Relaxed structures: Fm-3m Ag(111) on F-43m CuCl(110)

11 cells of Ag(111) on 4 of CuCl(110), with [2-31] along [1-10]; the film is strained by +3.9% and −2.6% in the plane and −0.3% along its normal. The learned potential PET-MAD placed the film on the substrate, for up to three pairs of terminations. DFT then relaxed up to 6 Å on each side of the interface, with the rest of the substrate held and the rest of the film rigid, and the same atoms of each slab alone.

The interface (Ag55Cl48Cu48), relaxed in r2SCAN+rVV10:
151
Lattice="7.5365 0 0 0 10.6583 0 0 0 46.08" pbc="T T F"
Cl 0.012 3.621 6.836
Cl 3.78 3.621 6.836
Cl 0.012 8.95 6.836
Cl 3.78 8.95 6.836
Cu 1.899 2.866 7.902
Cu 5.667 2.866 7.902
Cu 1.899 8.195 7.902
Cu 5.667 8.195 7.902
Cu 0.015 4.483 8.873
Cu 3.783 4.483 8.873
Cu 0.015 9.812 8.873
Cu 3.783 9.812 8.873
Cl 1.891 0.84 8.976
Cl 5.659 0.84 8.976
Cl 1.891 6.169 8.976
Cl 5.659 6.169 8.976
Cu 1.88 2.542 10.443
Cu 5.648 2.542 10.443
Cu 1.88 7.871 10.443
Cu 5.648 7.871 10.443
Cl 3.767 3.783 11.009
Cl 7.536 3.783 11.009
Cl 3.767 9.112 11.009
Cl 7.536 9.112 11.009
Cu 0 0 12.697
Cu 3.768 0 12.697
Cl 1.884 1.332 12.697
Cl 5.652 1.332 12.697
Cu 0 5.329 12.697
Cu 3.768 5.329 12.697
Cl 1.884 6.661 12.697
Cl 5.652 6.661 12.697
Cu 1.884 2.665 14.581
Cu 5.652 2.665 14.581
Cl 0 3.997 14.581
Cl 3.768 3.997 14.581
Cu 1.884 7.994 14.581
Cu 5.652 7.994 14.581
Cl 0 9.326 14.581
Cl 3.768 9.326 14.581
Cu 0 0 16.465
Cu 3.768 0 16.465
Cl 1.884 1.332 16.465
Cl 5.652 1.332 16.465
Cu 0 5.329 16.465
Cu 3.768 5.329 16.465
Cl 1.884 6.661 16.465
Cl 5.652 6.661 16.465
Cu 1.884 2.665 18.349
Cu 5.652 2.665 18.349
Cl 0 3.997 18.349
Cl 3.768 3.997 18.349
Cu 1.884 7.994 18.349
Cu 5.652 7.994 18.349
Cl 0 9.326 18.349
Cl 3.768 9.326 18.349
Cu 0 0 20.234
Cu 3.768 0 20.234
Cl 1.884 1.332 20.234
Cl 5.652 1.332 20.234
Cu 0 5.329 20.234
Cu 3.768 5.329 20.234
Cl 1.884 6.661 20.234
Cl 5.652 6.661 20.234
Cu 1.884 2.665 22.118
Cu 5.652 2.665 22.118
Cl 0 3.997 22.118
Cl 3.768 3.997 22.118
Cu 1.884 7.994 22.118
Cu 5.652 7.994 22.118
Cl 0 9.326 22.118
Cl 3.768 9.326 22.118
Cl 5.481 1.24 23.895
Cl 1.764 1.329 23.94
Cl 2.051 6.543 23.879
Cl 5.741 6.613 23.923
Cu 7.43 0.057 24.067
Cu 0.1 5.383 24.071
Cu 4.148 5.102 24.242
Cu 3.357 10.482 24.194
Cu 2.009 8.369 25.352
Cu 5.516 2.974 25.465
Cl 7.451 9.122 25.722
Cl 0.058 3.81 25.76
Cl 4.082 9.122 25.785
Cl 3.459 3.776 25.878
Cl 5.667 1.413 27.342
Cl 5.696 6.133 27.349
Cl 1.988 6.883 27.301
Cl 1.845 0.867 27.355
Cu 1.009 2.93 27.821
Cu 0.283 5.297 27.786
Cu 4.614 10.007 27.819
Cu 7.45 10.33 27.783
Cu 2.786 4.703 27.858
Cu 6.307 8.215 27.87
Ag 3.944 7.951 29.701
Ag 4.627 4.941 29.849
Ag 1.128 8.84 29.775
Ag 3.228 0.097 29.919
Ag 5.277 2.057 29.896
Ag 2.582 3.05 29.913
Ag 0.507 1.102 29.975
Ag 7.37 3.947 29.965
Ag 1.899 5.917 29.988
Ag 6.705 6.833 30.032
Ag 6.011 9.784 29.984
Ag 4.934 0.414 32.247
Ag 2.21 1.392 32.247
Ag 4.267 3.319 32.216
Ag 3.603 6.247 32.192
Ag 2.891 9.097 32.173
Ag 0.171 10.084 32.25
Ag 6.988 2.34 32.26
Ag 1.525 4.287 32.299
Ag 6.316 5.232 32.263
Ag 0.848 7.202 32.254
Ag 5.617 8.161 32.276
Ag 6.66 0.715 34.574
Ag 3.919 1.684 34.574
Ag 1.179 2.653 34.574
Ag 5.975 3.622 34.574
Ag 3.234 4.591 34.574
Ag 0.493 5.56 34.574
Ag 5.289 6.529 34.574
Ag 2.549 7.497 34.574
Ag 7.345 8.466 34.574
Ag 4.604 9.435 34.574
Ag 1.864 10.404 34.574
Ag 3.542 0.054 36.9
Ag 0.801 1.024 36.9
Ag 5.597 1.992 36.9
Ag 2.857 2.961 36.9
Ag 0.116 3.93 36.9
Ag 4.912 4.899 36.9
Ag 2.172 5.868 36.9
Ag 6.968 6.837 36.9
Ag 4.227 7.806 36.9
Ag 1.487 8.775 36.9
Ag 6.282 9.744 36.9
Ag 5.208 0.356 39.244
Ag 2.467 1.325 39.244
Ag 7.263 2.293 39.244
Ag 4.522 3.263 39.244
Ag 1.782 4.231 39.244
Ag 6.578 5.2 39.244
Ag 3.837 6.169 39.244
Ag 1.097 7.138 39.244
Ag 5.893 8.107 39.244
Ag 3.152 9.076 39.244
Ag 0.412 10.045 39.244

The strained slab of Fm-3m Ag(111) alone (Ag55), relaxed in r2SCAN+rVV10:
55
Lattice="7.5365 0 0 0 10.6583 0 0 0 22.4" pbc="T T F"
Ag 3.277 0.099 6.528
Ag 0.536 1.067 6.528
Ag 5.334 2.037 6.528
Ag 2.592 3.007 6.528
Ag 7.389 3.975 6.527
Ag 4.649 4.943 6.528
Ag 1.909 5.912 6.528
Ag 6.705 6.882 6.528
Ag 3.962 7.85 6.529
Ag 1.222 8.819 6.529
Ag 6.018 9.788 6.528
Ag 4.947 0.403 8.873
Ag 2.206 1.371 8.873
Ag 7.003 2.34 8.872
Ag 4.261 3.309 8.873
Ag 1.52 4.278 8.873
Ag 6.316 5.247 8.874
Ag 3.577 6.216 8.873
Ag 0.836 7.184 8.873
Ag 5.633 8.154 8.872
Ag 2.892 9.123 8.872
Ag 0.152 10.091 8.873
Ag 6.62 0.706 11.203
Ag 3.879 1.675 11.203
Ag 1.139 2.644 11.203
Ag 5.935 3.613 11.203
Ag 3.194 4.582 11.203
Ag 0.454 5.551 11.203
Ag 5.25 6.52 11.203
Ag 2.509 7.489 11.203
Ag 7.305 8.458 11.203
Ag 4.564 9.427 11.203
Ag 1.824 10.396 11.203
Ag 3.502 0.046 13.529
Ag 0.761 1.015 13.529
Ag 5.558 1.984 13.529
Ag 2.817 2.953 13.529
Ag 0.076 3.922 13.529
Ag 4.872 4.891 13.529
Ag 2.132 5.859 13.529
Ag 6.928 6.828 13.529
Ag 4.187 7.797 13.529
Ag 1.447 8.766 13.529
Ag 6.243 9.735 13.529
Ag 5.168 0.347 15.873
Ag 2.427 1.316 15.873
Ag 7.223 2.285 15.873
Ag 4.483 3.254 15.873
Ag 1.742 4.223 15.873
Ag 6.538 5.192 15.873
Ag 3.798 6.161 15.873
Ag 1.057 7.13 15.873
Ag 5.853 8.098 15.873
Ag 3.112 9.068 15.873
Ag 0.372 10.036 15.873
